Relaxed surfaces of Ca3Ni2Ga3 (Cmcm)

Miller indices refer to the conventional cell with roughly a = 4.2 Å, b = 10.8 Å, c = 15.1 Å. A slab's termination, or an adsorbate's site, needn't be the most stable one. Unless it was free, the lattice is the bulk crystal's, which may come from another functional.

A (001) slab (6 Ca, 6 Ga and 4 Ni atoms), relaxed in RPBE with the first 5 atoms held:
16
Lattice="4.1728 0 0 2.0864 5.4998 0 0 0 28.1658" pbc="T T F"
Ga 4.173 1.779 11.924
Ni 2.086 2.488 12.998
Ca 4.173 4.809 12.98
Ca 4.173 1.545 15.168
Ga 2.086 3.764 15.168
Ca 2.086 3.938 7.526
Ga 4.173 1.633 7.682
Ca 2.086 0.604 9.744
Ni 4.173 3.015 9.654
Ga 2.086 3.635 10.759
Ca 4.173 4.837 17.268
Ni 2.086 2.677 17.721
Ga 4.173 1.536 18.218
Ni 4.173 3.394 19.694
Ga 2.086 4.485 19.698
Ca 2.086 1.35 20.544

A (001) slab (6 Ca, 6 Ga and 4 Ni atoms), relaxed in RPBE with the first 8 atoms held:
16
Lattice="4.1728 0 0 2.0864 5.4998 0 0 0 28.1658" pbc="T T F"
Ca 2.086 3.938 6.276
Ga 4.173 1.633 6.432
Ni 4.173 3.015 8.404
Ca 2.086 0.604 8.494
Ga 2.086 3.635 9.509
Ga 4.173 1.779 10.674
Ni 2.086 2.488 11.748
Ca 4.173 4.809 11.73
Ca 4.173 1.622 13.821
Ga 2.086 3.788 13.955
Ca 4.173 4.97 15.98
Ni 2.086 2.81 16.442
Ga 4.173 1.668 16.897
Ni 4.173 3.51 18.39
Ga 2.086 4.602 18.412
Ca 2.086 1.465 19.242

A (001) slab (6 Ca, 6 Ga and 4 Ni atoms), relaxed in RPBE with the first 8 atoms held:
16
Lattice="4.1728 0 0 2.0864 5.4998 0 0 0 28.1658" pbc="T T F"
Ca 2.086 1.35 6.371
Ni 4.173 3.394 7.221
Ga 2.086 4.485 7.217
Ga 4.173 1.536 8.698
Ni 2.086 2.677 9.194
Ca 4.173 4.837 9.647
Ca 4.173 1.545 11.748
Ga 2.086 3.764 11.748
Ni 2.086 2.437 13.875
Ca 4.173 4.758 13.905
Ga 4.173 1.763 15.023
Ga 2.086 3.575 16.141
Ca 2.086 0.539 17.165
Ni 4.173 2.965 17.273
Ga 4.173 1.572 19.228
Ca 2.086 3.88 19.387

A (001) slab with CO added as an adsorbate (1 C, 18 Ca, 18 Ga, 12 Ni and 1 O atoms), relaxed in RPBE with the first 24 atoms held:
50
Lattice="6.2592 5.4998 0 -6.2592 5.4998 0 0 0 28.1658" pbc="T T F"
Ca -2.086 3.938 6.276
Ca 2.086 3.938 6.276
Ca 0 9.438 6.276
Ga 0 1.633 6.432
Ga -2.086 7.133 6.432
Ga 2.086 7.133 6.432
Ni 0 3.015 8.404
Ni -2.086 8.515 8.404
Ni 2.086 8.515 8.404
Ca -4.173 6.104 8.494
Ca 0 6.104 8.494
Ca 4.173 6.104 8.494
Ga -2.086 3.635 9.509
Ga 2.086 3.635 9.509
Ga 0 9.135 9.509
Ga 0 1.779 10.674
Ga -2.086 7.278 10.674
Ga 2.086 7.278 10.674
Ni -2.086 2.488 11.748
Ni 2.086 2.488 11.748
Ca -4.173 4.809 11.73
Ca 0 4.809 11.73
Ca 4.173 4.809 11.73
Ni 0 7.988 11.748
Ca 0.002 1.616 13.843
Ca -2.086 7.121 13.828
Ca 2.085 7.116 13.843
Ga -2.086 3.785 13.942
Ga 2.095 3.797 13.957
Ga -0.009 9.296 13.958
Ca 4.173 4.924 15.994
Ca -4.143 4.958 15.968
Ca -0.029 4.958 15.968
Ni -2.086 2.739 16.376
Ni 2.081 2.793 16.469
Ni 0.007 8.293 16.468
Ga 0 1.62 16.92
Ga 2.087 7.119 16.92
Ga -2.086 7.198 16.924
Ga 2.099 4.59 18.308
Ga -0.012 10.089 18.308
Ni 0.019 3.489 18.367
Ga -2.086 4.537 18.36
Ni 2.069 8.989 18.367
Ni -2.086 8.935 18.71
Ca -4.203 6.854 19.247
Ca 0.032 6.853 19.247
Ca 4.173 6.937 19.232
C -2.08 8.484 20.391
O -2.072 8.267 21.565

A (001) slab with CO added as an adsorbate (1 C, 18 Ca, 18 Ga, 12 Ni and 1 O atoms), relaxed in RPBE with the first 24 atoms held:
50
Lattice="6.2592 5.4998 0 -6.2592 5.4998 0 0 0 28.1658" pbc="T T F"
Ca -4.173 6.85 6.371
Ca 0 6.85 6.371
Ca 4.173 6.85 6.371
Ni 0 3.394 7.221
Ga -2.086 4.485 7.217
Ga 2.086 4.485 7.217
Ni -2.086 8.894 7.221
Ni 2.086 8.894 7.221
Ga 0 9.985 7.217
Ga 0 1.536 8.698
Ga -2.086 7.036 8.698
Ga 2.086 7.036 8.698
Ni -2.086 2.677 9.194
Ni 2.086 2.677 9.194
Ni 0 8.177 9.194
Ca -4.173 4.837 9.647
Ca 0 4.837 9.647
Ca 4.173 4.837 9.647
Ca 0 1.545 11.748
Ga -2.086 3.764 11.748
Ga 2.086 3.764 11.748
Ca -2.086 7.045 11.748
Ca 2.086 7.045 11.748
Ga 0 9.264 11.748
Ni -2.073 2.455 13.857
Ni 2.149 2.463 13.904
Ca -4.259 4.81 13.855
Ni -0.01 7.925 13.876
Ca 0.068 4.794 13.963
Ca 4.207 4.772 14.023
Ga 0.032 1.736 14.904
Ga 2.105 7.247 14.985
Ga -2.054 7.165 15.061
Ga -2.215 3.881 15.877
Ga 0.031 9.081 16.163
Ga 2.173 3.704 16.265
Ni -0.092 3.346 16.795
Ni 2.184 8.511 17.147
Ca -4.279 5.976 17.214
Ni -2.056 8.469 17.205
Ca 0.217 6.203 17.423
Ca 4.481 6.344 17.418
Ga -1.795 3.977 18.513
O 0.127 0.683 18.917
Ga -2.3 7.188 19.175
Ca 0.998 2.879 19.469
Ga 2.526 7.96 19.457
Ca -0.151 9.368 19.457
C -5.058 5.933 19.744
Ca -3.317 5.142 20.956
